Relaxed structures from a DFT study of C on Al's site next to a vacancy of Al in Al2O3 (R-3c)

They can include metastable forms, forms that only their symmetry keeps from distorting, and reference structures, such as a clean host or a free molecule. Many lattices were held, and may come from another functional. Learned potentials proposed many of the starting structures, and made any amorphous part.

A supercell with the defect (74 Al, 1 C and 114 O atoms, charge +3, net moment 5 μB), relaxed in HSE06:
189
Lattice="4.7596 10.9917 -4.3321 7.1393 -9.6178 -4.3321 -11.8989 -1.374 -4.3321" pbc="T T T"
Al 0.018 0.004 -11.066
Al 0.013 -2.755 -10.591
Al -2.385 1.384 -10.647
Al 2.391 1.365 -10.592
O -3.099 -5.391 -9.752
O -3.114 -2.85 -9.76
O 1.472 -0.007 -9.752
O -0.723 1.269 -9.766
O 4.05 1.263 -9.783
O -3.113 2.849 -9.768
O 1.659 2.862 -9.756
O -0.923 -4.124 -9.741
O 1.657 -2.874 -9.746
O -0.708 -1.285 -9.744
O 4.042 -1.281 -9.717
O -0.921 4.129 -9.75
O -3.105 5.383 -9.742
O -3.199 0.041 -9.552
O 6.221 0.01 -9.6
O 8.781 1.258 -9.598
Al -4.765 -5.508 -8.93
Al 0.021 -5.47 -8.891
Al -2.305 -1.477 -8.86
Al 2.372 -1.394 -8.901
Al 7.162 -1.422 -8.918
Al 0.006 2.739 -8.916
Al 4.709 2.756 -8.919
Al -4.707 2.86 -8.889
Al -2.411 6.869 -8.891
Al 7.141 1.373 -8.589
Al 0.022 0.005 -8.454
Al -4.74 -8.244 -8.428
Al -2.37 -4.164 -8.425
Al 2.395 -4.145 -8.404
Al 4.738 -0.047 -8.36
Al 9.571 0 -8.362
Al -2.335 4.139 -8.424
Al 2.365 4.135 -8.421
Al -4.748 8.267 -8.409
Al -4.746 0.011 -8.318
O -6.399 -2.624 -7.655
O -1.67 -0.105 -7.669
O -6.216 2.732 -7.662
O -3.811 -9.62 -7.584
O -1.622 -8.356 -7.579
O -6.409 -8.344 -7.595
O -4.024 -6.761 -7.588
O 3.274 -5.551 -7.566
O -6.209 -5.489 -7.582
O -1.442 -5.519 -7.585
O -4.02 -4.251 -7.588
O 0.73 -4.252 -7.574
O 5.478 -4.261 -7.58
O -1.667 -2.663 -7.56
O 3.105 -2.65 -7.577
O 7.881 -2.647 -7.592
O -3.851 -1.39 -7.558
O 0.912 -1.378 -7.584
O 10.456 -1.388 -7.575
O 3.095 -0.12 -7.575
O 7.866 -0.107 -7.627
O -4.029 1.516 -7.558
O 0.729 1.485 -7.596
O 5.499 1.481 -7.624
O -1.46 2.748 -7.584
O 3.294 2.74 -7.596
O 8.056 2.738 -7.622
O -4.008 4.036 -7.58
O 0.725 4.014 -7.585
O -6.402 5.603 -7.584
O -1.64 5.629 -7.583
O 3.097 5.628 -7.583
O -3.82 6.888 -7.573
O 0.908 6.89 -7.576
O -6.396 8.134 -7.577
O -3.969 9.738 -7.575
O 0.745 -6.809 -7.545
O 5.682 -1.388 -7.521
O -6.404 -0.105 -7.524
O 10.26 1.488 -7.524
O 5.481 4.017 -7.524
O -1.615 8.168 -7.546
Al -4.741 -2.79 -6.803
Al -7.177 1.392 -6.801
Al 2.363 1.368 -6.751
Al -7.136 -6.857 -6.744
Al -2.379 -6.877 -6.732
Al 4.756 -2.773 -6.734
Al 9.533 -2.761 -6.743
Al -0.004 -2.749 -6.73
Al -2.358 1.356 -6.737
Al -4.759 5.527 -6.73
Al 0.006 5.494 -6.73
Al 4.748 5.511 -6.738
Al 2.34 -6.897 -6.626
Al -2.341 9.588 -6.625
Al -4.751 -5.519 -6.281
Al 4.742 -5.515 -6.268
Al 2.361 -1.387 -6.263
Al 7.161 -1.376 -6.32
Al -7.229 -1.347 -6.278
Al -9.546 2.744 -6.284
Al 4.752 2.734 -6.321
Al -4.674 2.812 -6.279
Al 0.007 2.755 -6.268
Al 2.382 6.886 -6.263
Al 7.142 6.886 -6.263
Al -0.014 -5.485 -6.238
Al -2.411 -1.362 -6.191
Al -2.376 6.848 -6.235
O -5.596 -1.682 -5.463
O -3.006 0.143 -5.469
O -5.788 1.57 -5.464
O 6.429 -8.133 -5.406
O -0.932 -6.856 -5.406
O 3.826 -6.888 -5.441
O -3.121 -5.594 -5.416
O 1.63 -5.611 -5.385
O 6.406 -5.62 -5.428
O -5.523 -3.974 -5.423
O -0.745 -4.001 -5.409
O 4.024 -4.023 -5.416
O 6.225 -2.753 -5.425
O -8.055 -2.744 -5.427
O -3.34 -2.732 -5.378
O 1.442 -2.748 -5.416
O -10.229 -1.479 -5.413
O -0.731 -1.479 -5.425
O 4.004 -1.501 -5.415
O -7.837 0.131 -5.385
O 1.662 0.114 -5.412
O -10.423 1.376 -5.415
O -0.877 1.375 -5.43
O 3.864 1.372 -5.426
O -7.815 2.644 -5.424
O -3.106 2.627 -5.391
O 1.663 2.635 -5.427
O -5.487 4.227 -5.429
O -0.727 4.228 -5.415
O 4.027 4.231 -5.429
O -3.301 5.476 -5.407
O 1.457 5.505 -5.422
O 6.225 5.524 -5.416
O -0.733 6.745 -5.403
O 4.03 6.77 -5.416
O 1.644 8.37 -5.449
O 6.423 8.366 -5.413
O 3.85 9.634 -5.386
O 1.657 -8.144 -5.266
O 6.403 0.02 -5.237
O 6.329 2.696 -5.234
Al 4.794 -8.206 -4.586
Al -2.385 -4.116 -4.566
Al 2.365 -4.107 -4.573
Al -9.516 0.004 -4.563
Al 0.008 -0.007 -4.578
Al 4.641 -0.026 -4.562
Al -2.372 4.098 -4.558
Al 2.38 4.132 -4.601
Al 4.781 8.248 -4.57
Al -2.364 1.307 -4.181
Al -4.768 -2.783 -4.097
Al 4.752 -2.775 -4.119
Al -0.024 -2.739 -4.081
Al -7.162 1.401 -4.098
Al 2.337 1.394 -4.106
Al -0.006 5.475 -4.09
Al 4.745 5.517 -4.123
Al 2.357 -6.829 -4.029
O 3.111 -2.85 -3.251
O -4.12 -1.119 -3.254
O -6.052 -0.01 -3.283
C -4.76 -0.002 -3.263
O -1.682 2.809 -3.259
O 3.097 2.854 -3.256
O 0.919 4.11 -3.256
O 3.114 5.37 -3.25
O 3.112 -5.366 -3.243
O 0.914 -4.108 -3.246
O -1.688 -2.813 -3.241
O 0.715 -1.255 -3.245
O -1.494 0.003 -3.213
O 3.282 0.016 -3.244
O -4.127 1.112 -3.247
O 0.716 1.258 -3.248
Al 2.353 -1.389 -2.402
Al -0.024 2.74 -2.419
Al -2.372 -1.324 -2.296
Al 0.013 0.008 -1.919

A supercell with the defect (74 Al, 1 C and 114 O atoms, charge +3, net moment 1 μB), relaxed in HSE06:
189
Lattice="4.7596 10.9917 -4.3321 7.1393 -9.6178 -4.3321 -11.8989 -1.374 -4.3321" pbc="T T T"
Al 0.017 0.004 -11.066
Al 0.012 -2.755 -10.591
Al -2.385 1.383 -10.647
Al 2.39 1.364 -10.592
O -3.099 -5.392 -9.752
O -3.114 -2.851 -9.76
O 1.471 -0.008 -9.752
O -0.723 1.269 -9.766
O 4.049 1.262 -9.784
O -3.114 2.849 -9.768
O 1.659 2.862 -9.756
O -0.923 -4.125 -9.741
O 1.657 -2.874 -9.746
O -0.708 -1.285 -9.743
O 4.042 -1.281 -9.717
O -0.921 4.129 -9.749
O -3.106 5.382 -9.741
O 6.22 0.009 -9.6
O 8.781 1.258 -9.599
O -3.198 0.041 -9.549
Al -4.765 -5.509 -8.931
Al 0.021 -5.47 -8.891
Al -2.306 -1.477 -8.86
Al 2.372 -1.394 -8.901
Al 7.161 -1.422 -8.917
Al 0.006 2.739 -8.916
Al 4.709 2.755 -8.918
Al -4.707 2.861 -8.889
Al -2.413 6.869 -8.89
Al 7.141 1.373 -8.589
Al 0.022 0.005 -8.454
Al -4.741 -8.245 -8.428
Al -2.37 -4.164 -8.426
Al 2.395 -4.145 -8.404
Al 4.738 -0.047 -8.359
Al 9.57 0 -8.361
Al -2.336 4.138 -8.424
Al 2.365 4.135 -8.42
Al -4.75 8.267 -8.409
Al -4.746 0.012 -8.315
O -6.398 -2.625 -7.656
O -1.67 -0.104 -7.67
O -6.218 2.729 -7.664
O -3.812 -9.62 -7.584
O -1.623 -8.356 -7.579
O -6.409 -8.344 -7.595
O -4.024 -6.762 -7.588
O 3.274 -5.551 -7.566
O -6.209 -5.49 -7.581
O -1.442 -5.52 -7.585
O -4.02 -4.252 -7.589
O 0.73 -4.252 -7.574
O 5.477 -4.261 -7.58
O -1.668 -2.664 -7.56
O 3.105 -2.65 -7.577
O 7.881 -2.647 -7.592
O -3.851 -1.39 -7.556
O 0.912 -1.378 -7.584
O 10.455 -1.389 -7.575
O 3.095 -0.12 -7.575
O 7.866 -0.107 -7.627
O -4.029 1.517 -7.555
O 0.729 1.485 -7.597
O 5.498 1.481 -7.625
O -1.46 2.748 -7.584
O 3.294 2.739 -7.595
O 8.056 2.738 -7.623
O -4.009 4.036 -7.58
O 0.725 4.014 -7.585
O -6.403 5.602 -7.584
O -1.641 5.629 -7.583
O 3.096 5.628 -7.584
O -3.821 6.888 -7.573
O 0.907 6.89 -7.576
O -6.397 8.133 -7.577
O -3.97 9.737 -7.575
O 0.744 -6.809 -7.545
O 5.682 -1.388 -7.52
O -6.404 -0.107 -7.52
O 10.259 1.487 -7.524
O 5.481 4.016 -7.524
O -1.616 8.167 -7.544
Al -4.74 -2.79 -6.804
Al -7.178 1.39 -6.801
Al 2.363 1.367 -6.751
Al -7.137 -6.858 -6.744
Al -2.38 -6.877 -6.732
Al 4.755 -2.773 -6.734
Al 9.533 -2.762 -6.743
Al -0.005 -2.749 -6.73
Al -2.357 1.355 -6.735
Al -4.759 5.527 -6.729
Al 0.006 5.493 -6.73
Al 4.747 5.511 -6.739
Al 2.34 -6.897 -6.626
Al -2.342 9.587 -6.624
Al -4.751 -5.52 -6.282
Al 4.742 -5.516 -6.268
Al 2.361 -1.388 -6.263
Al 7.161 -1.378 -6.319
Al -7.23 -1.349 -6.278
Al -9.547 2.743 -6.285
Al 4.751 2.734 -6.321
Al -4.672 2.812 -6.278
Al 0.007 2.755 -6.267
Al 2.382 6.886 -6.264
Al 7.141 6.886 -6.263
Al -0.014 -5.485 -6.238
Al -2.412 -1.361 -6.188
Al -2.377 6.848 -6.234
O -5.599 -1.689 -5.463
O -3.004 0.144 -5.468
O -5.791 1.573 -5.463
O 6.429 -8.134 -5.405
O -0.933 -6.856 -5.405
O 3.825 -6.888 -5.442
O -3.122 -5.595 -5.417
O 1.63 -5.611 -5.385
O 6.406 -5.621 -5.428
O -5.525 -3.972 -5.423
O -0.746 -4.001 -5.409
O 4.024 -4.023 -5.415
O 6.225 -2.754 -5.425
O -8.057 -2.746 -5.427
O -3.341 -2.733 -5.378
O 1.442 -2.749 -5.416
O -10.229 -1.479 -5.412
O -0.731 -1.479 -5.425
O 4.003 -1.501 -5.415
O -7.837 0.13 -5.384
O 1.662 0.113 -5.412
O -10.423 1.376 -5.415
O -0.874 1.376 -5.43
O 3.864 1.372 -5.425
O -7.814 2.643 -5.424
O -3.105 2.628 -5.39
O 1.663 2.635 -5.427
O -5.487 4.226 -5.43
O -0.727 4.229 -5.415
O 4.026 4.232 -5.43
O -3.302 5.476 -5.406
O 1.457 5.505 -5.422
O 6.224 5.524 -5.415
O -0.734 6.745 -5.402
O 4.029 6.77 -5.417
O 1.643 8.37 -5.45
O 6.421 8.366 -5.413
O 3.849 9.633 -5.385
O 1.656 -8.144 -5.267
O 6.403 0.017 -5.234
O 6.325 2.7 -5.229
Al 4.793 -8.206 -4.586
Al -2.386 -4.116 -4.566
Al 2.364 -4.108 -4.574
Al -9.517 0.003 -4.563
Al 0.008 -0.007 -4.578
Al 4.641 -0.027 -4.562
Al -2.371 4.097 -4.557
Al 2.379 4.132 -4.601
Al 4.78 8.248 -4.57
Al -2.364 1.305 -4.182
Al -4.768 -2.784 -4.096
Al 4.752 -2.777 -4.119
Al -0.024 -2.739 -4.081
Al -7.163 1.4 -4.097
Al 2.337 1.393 -4.107
Al -0.007 5.475 -4.09
Al 4.744 5.516 -4.125
Al 2.356 -6.83 -4.029
O 3.111 -2.851 -3.251
O -4.12 -1.118 -3.256
O -6.052 -0.011 -3.285
C -4.76 -0.002 -3.265
O -1.682 2.808 -3.259
O 3.096 2.854 -3.256
O 0.918 4.11 -3.257
O 3.114 5.37 -3.25
O 3.111 -5.367 -3.243
O 0.913 -4.109 -3.246
O -1.689 -2.813 -3.242
O 0.714 -1.255 -3.245
O -1.494 0.003 -3.212
O 3.282 0.015 -3.244
O -4.127 1.112 -3.249
O 0.716 1.258 -3.248
Al 2.352 -1.39 -2.402
Al -0.025 2.739 -2.419
Al -2.372 -1.324 -2.295
Al 0.012 0.008 -1.919
